Relaxed structures: W(110) on La-ended La2SiO5(010) (X1 oxyorthosilicate structure)

The metal film is strained to fit the substrate, and the learned potential PET-MAD placed it. DFT then relaxed the substrate's upper half and the film's two nearest planes, with the rest of the film rigid.

The interface (16 La, 40 O, 8 Si and 36 W atoms), relaxed in r2SCAN+rVV10:
100
Lattice="7.0313 0 0 2.9526 8.806 0 0 0 34.7146" pbc="T T F"
O 2.617 0.568 5.5
O 3.69 7.233 5.8
O 7.977 7.459 6.141
Si 4.414 8.622 6.276
O 2.102 5.086 6.354
La 6.723 4.484 6.644
Si 2.289 6.706 6.583
O 7.289 0.803 6.786
La 4.588 0.858 6.802
O 4.977 3.192 6.811
O 5.32 8.224 7.728
O 2.571 6.842 8.183
La 3.194 4.381 8.369
O 5.388 5.584 8.367
O 7.787 3.578 8.479
O 3.207 1.915 8.947
Si 5.433 7.104 8.93
La 0.941 1.282 8.968
O 5.58 0.983 9.232
O 6.78 7.083 9.864
O 4.339 7.59 10.015
Si 4.402 1.766 10.079
O 4.752 3.325 10.448
La 6.888 4.609 10.467
O 2.148 5.282 10.501
La 9.002 7.651 10.564
O 0.614 0.857 11.379
O 4.041 0.889 11.376
La 5.482 7.832 12.122
O 8.11 3.354 12.267
La 3.38 4.519 12.341
O 5.646 5.406 12.32
Si 0.895 1.774 12.667
O 3.276 6.981 12.769
O 7.812 7.576 12.957
O 2.149 1.179 13.522
O 6.719 1.804 13.787
Si 9.065 7.007 13.843
O 4.357 3.346 14.183
O 1.84 5.429 14.249
La 6.564 4.308 14.289
La 4.514 0.956 14.361
O 9.258 7.964 15.127
O 5.802 7.992 15.172
La 1.004 0.971 15.744
La 3.054 4.209 16.043
O 5.144 5.514 15.964
O 7.798 3.366 16.15
O 3.28 1.788 16.449
Si 5.488 7.034 16.434
O 5.809 1.185 16.808
O 4.278 7.797 17.304
O 6.696 6.835 17.522
Si 4.478 1.736 17.591
O 2.123 5.377 17.804
La 8.866 7.692 17.985
O 4.673 3.29 18.059
La 7.005 4.431 18.291
O 4.152 0.634 18.719
La 5.381 8.065 19.611
La 3.487 4.736 19.718
O 6.056 5.888 20.036
O 2.817 7.024 20.007
O 1.343 3.935 20.099
W 6.461 5.944 22.007
W 9.367 7.003 22.004
W 8.198 3.931 22.053
W 4.651 0.074 22.388
W 7.274 1.057 22.419
W 5.561 2.983 22.43
W 2.907 2.011 22.457
W 4.924 7.927 22.537
W 3.873 4.959 22.554
W 8.707 5.458 24.507
W 2.437 0.577 24.631
W 5.106 1.55 24.599
W 7.754 2.524 24.59
W 3.369 3.495 24.617
W 6.127 4.496 24.555
W 4.394 6.434 24.633
W 7.104 7.407 24.561
W 9.721 8.385 24.594
W 4.602 0.078 26.848
W 7.274 1.056 26.848
W 2.914 2.035 26.848
W 5.586 3.013 26.848
W 8.258 3.992 26.848
W 3.898 4.97 26.848
W 6.57 5.949 26.848
W 9.242 6.927 26.848
W 4.883 7.906 26.848
W 2.422 0.567 29.084
W 5.094 1.546 29.084
W 7.766 2.524 29.084
W 3.406 3.503 29.084
W 6.078 4.481 29.084
W 8.75 5.459 29.084
W 4.39 6.438 29.084
W 7.062 7.416 29.084
W 9.734 8.395 29.084

The substrate's slab alone (16 La, 40 O and 8 Si atoms), relaxed in r2SCAN+rVV10:
64
Lattice="7.0313 0 0 2.9526 8.806 0 0 0 34.7146" pbc="T T F"
O 2.617 0.568 5.5
O 3.69 7.233 5.8
O 7.977 7.459 6.141
Si 4.414 8.622 6.276
O 2.102 5.086 6.354
La 6.723 4.484 6.644
Si 2.289 6.706 6.583
O 7.289 0.803 6.786
La 4.588 0.858 6.802
O 4.977 3.192 6.811
O 5.32 8.224 7.728
O 2.571 6.842 8.183
La 3.194 4.381 8.369
O 5.388 5.584 8.367
O 7.787 3.578 8.479
O 3.207 1.915 8.947
Si 5.433 7.104 8.93
La 0.941 1.282 8.968
O 5.58 0.983 9.232
O 6.78 7.083 9.864
O 4.339 7.59 10.015
Si 4.402 1.766 10.079
O 4.752 3.325 10.448
La 6.888 4.609 10.467
O 2.148 5.282 10.501
La 9.002 7.651 10.564
O 0.614 0.857 11.379
O 4.041 0.889 11.376
La 5.482 7.832 12.122
O 8.11 3.354 12.267
La 3.38 4.519 12.341
O 5.646 5.406 12.32
Si 0.895 1.774 12.667
O 3.283 6.984 12.775
O 7.831 7.572 12.915
O 2.147 1.179 13.518
O 6.706 1.792 13.766
Si 9.061 7.005 13.836
O 4.338 3.321 14.171
La 4.503 0.957 14.342
La 6.569 4.299 14.269
O 1.845 5.434 14.259
O 5.835 7.912 15.052
O 9.223 7.978 15.123
La 0.997 0.975 15.729
O 5.125 5.47 15.907
O 7.824 3.319 16.047
La 3.049 4.144 16.075
Si 5.516 6.99 16.335
O 3.269 1.675 16.451
O 5.813 1.266 16.901
O 4.33 7.792 17.196
O 6.694 6.799 17.457
Si 4.403 1.666 17.665
O 2.128 5.362 17.801
La 8.902 7.662 17.831
O 4.443 3.22 18.178
La 6.877 4.27 18.257
O 4.141 0.523 18.777
La 5.298 7.689 19.444
O 5.494 5.557 19.737
O 3.088 7.181 19.732
O 1.265 3.602 19.756
La 3.172 4.736 19.772

The strained film alone (36 W atoms), relaxed in r2SCAN+rVV10:
36
Lattice="7.0313 0 0 2.9526 8.806 0 0 0 34.7146" pbc="T T F"
W 3.949 0.786 21.898
W 6.621 1.764 21.898
W 2.261 2.743 21.898
W 4.933 3.721 21.898
W 7.605 4.7 21.898
W 3.246 5.678 21.898
W 5.917 6.657 21.898
W 8.589 7.635 21.898
W 4.23 8.614 21.898
W 6.128 0.296 24.089
W 1.769 1.275 24.089
W 4.441 2.253 24.089
W 7.113 3.232 24.089
W 2.753 4.21 24.089
W 5.425 5.189 24.089
W 8.097 6.167 24.089
W 3.737 7.146 24.089
W 6.409 8.124 24.089
W 3.948 0.785 26.35
W 6.62 1.764 26.35
W 2.26 2.742 26.35
W 4.932 3.72 26.35
W 7.604 4.699 26.35
W 3.245 5.677 26.35
W 5.917 6.656 26.35
W 8.588 7.634 26.35
W 4.229 8.613 26.35
W 6.128 0.296 28.585
W 1.768 1.274 28.585
W 4.44 2.253 28.585
W 7.112 3.231 28.585
W 2.753 4.21 28.585
W 5.424 5.188 28.585
W 8.096 6.166 28.585
W 3.737 7.145 28.585
W 6.409 8.123 28.585
